Relaxed crystal structures

Pa2ZnSi2 (P4/mbm), relaxed in r2SCAN:
{"group": "P4/mbm", "cell": {"a": 6.678, "c": 4.394}, "sites": [["Pa", "4h", 0.1784, 0.6784, 0.5], ["Zn", "2a", 0, 0, 0], ["Si", "4g", 0.3752, 0.8752, 0]]}

Hf4WAl2Si (I4/mcm), relaxed in r2SCAN:
{"group": "I4/mcm", "cell": {"a": 10.554, "c": 5.207}, "sites": [["Hf", "16k", 0.0789, 0.2174, 0], ["W", "4b", 0, 0.5, 0.25], ["Si", "4a", 0, 0, 0.25], ["Al", "8h", 0.1567, 0.6567, 0]]}

Hf3TaGaSi (C2), relaxed in r2SCAN:
{"group": "C2", "cell": {"a": 5.172, "b": 9.275, "c": 5.253, "beta": 119.7}, "sites": [["Ta", "2a", 0, 0.157, 0], ["Hf", "2a", 0, 0.8483, 0], ["Hf", "4c", 0.6566, 0.0028, 0.3136], ["Si", "2b", 0, 0.7506, 0.5], ["Ga", "2b", 0, 0.2509, 0.5]]}

Hf4PtAu2Si (Amm2), relaxed in r2SCAN:
{"group": "Amm2", "cell": {"a": 8.348, "b": 3.53, "c": 10.319}, "sites": [["Hf", "2a", 0, 0, 0.1579], ["Hf", "2b", 0.5, 0, 0.145], ["Hf", "4c", 0.2443, 0, 0.8547], ["Si", "2a", 0, 0, 0.4219], ["Pt", "2b", 0.5, 0, 0.4042], ["Au", "4c", 0.247, 0, 0.5829]]}

Hf2Ta2HgSi (F222), relaxed in r2SCAN:
{"group": "F222", "cell": {"a": 9.139, "b": 9.331, "c": 5.252}, "sites": [["Hf", "8e", 0.656, 0, 0], ["Ta", "8f", 0, 0.1489, 0], ["Si", "4c", 0.25, 0.25, 0.25], ["Hg", "4d", 0.25, 0.25, 0.75]]}

Hf3Ta2Ga2Si (Cmcm), relaxed in r2SCAN:
{"group": "Cmcm", "cell": {"a": 13.551, "b": 7.857, "c": 5.39}, "sites": [["Hf", "4c", 0, 0.2565, 0.25], ["Hf", "8g", 0.1239, 0.8741, 0.25], ["Ta", "8e", 0.3371, 0, 0], ["Si", "4c", 0, 0.6074, 0.25], ["Ga", "8g", 0.301, 0.6966, 0.25]]}

Hf3Ta2InGaSi (P21/m), relaxed in r2SCAN:
{"group": "P2_1/m", "cell": {"a": 8.018, "b": 5.439, "c": 8.037, "beta": 120.93}, "sites": [["Hf", "2e", 0.2593, 0.25, -0.0064], ["Hf", "2e", -0.0099, 0.25, 0.2524], ["Hf", "2e", 0.77, 0.25, 0.7746], ["Ta", "4f", 0.3324, -0.0001, 0.6824], ["Si", "2e", 0.6074, 0.25, -0.0028], ["Ga", "2e", -0.0069, 0.25, 0.6024], ["In", "2e", 0.3996, 0.25, 0.4027]]}

Hf3Ta2Al2Si (Cmcm), relaxed in r2SCAN:
{"group": "Cmcm", "cell": {"a": 13.701, "b": 7.932, "c": 5.381}, "sites": [["Hf", "4c", 0, 0.2561, 0.25], ["Hf", "8g", 0.1213, 0.8764, 0.25], ["Ta", "8e", 0.3385, 0, 0], ["Si", "4c", 0, 0.6072, 0.25], ["Al", "8g", 0.2982, 0.6994, 0.25]]}

Hf3GeSi (Cmmm), relaxed in r2SCAN:
{"group": "Cmmm", "cell": {"a": 9.996, "b": 9.962, "c": 3.684}, "sites": [["Hf", "4e", 0.25, 0.25, 0], ["Hf", "4h", 0.1686, 0, 0.5], ["Hf", "4j", 0, 0.3247, 0.5], ["Si", "4i", 0, 0.1249, 0], ["Ge", "4g", 0.371, 0, 0]]}

Zr3Ta2Ga2Si (Cmcm), relaxed in r2SCAN:
{"group": "Cmcm", "cell": {"a": 13.681, "b": 7.935, "c": 5.435}, "sites": [["Zr", "4c", 0, 0.2576, 0.25], ["Zr", "8g", 0.1247, 0.8736, 0.25], ["Ta", "8e", 0.3371, 0, 0], ["Si", "4c", 0, 0.6066, 0.25], ["Ga", "8g", 0.3006, 0.697, 0.25]]}

Hf2ZrTaGaSi (C2), relaxed in r2SCAN:
{"group": "C2", "cell": {"a": 5.2, "b": 9.296, "c": 5.278, "beta": 119.71}, "sites": [["Ta", "2a", 0, 0.157, 0], ["Zr", "2a", 0, 0.8486, 0], ["Hf", "4c", 0.6572, 0.0032, 0.3146], ["Si", "2b", 0, 0.7503, 0.5], ["Ga", "2b", 0, 0.2508, 0.5]]}

HfZr2Ta2Al2Si (Cmcm), relaxed in r2SCAN:
{"group": "Cmcm", "cell": {"a": 13.743, "b": 8.009, "c": 5.414}, "sites": [["Hf", "4c", 0, 0.261, 0.25], ["Zr", "8g", 0.1208, 0.8768, 0.25], ["Ta", "8e", 0.3385, 0, 0], ["Si", "4c", 0, 0.6065, 0.25], ["Al", "8g", 0.298, 0.7003, 0.25]]}

Hf2Si (Pnma), relaxed in r2SCAN:
{"group": "Pnma", "cell": {"a": 7.06, "b": 3.821, "c": 8.439}, "sites": [["Hf", "4c", 0.0393, 0.25, 0.1661], ["Hf", "4c", 0.1359, 0.25, 0.5665], ["Si", "4c", 0.747, 0.25, 0.6322]]}

Hf2Si (Fddd), relaxed in r2SCAN:
{"group": "Fddd", "origin": 2, "cell": {"a": 5.296, "b": 9.05, "c": 18.635}, "sites": [["Hf", "16g", 0.125, 0.125, 0.0468], ["Hf", "16f", 0.125, 0.4514, 0.125], ["Si", "16g", 0.125, 0.125, 0.5008]]}
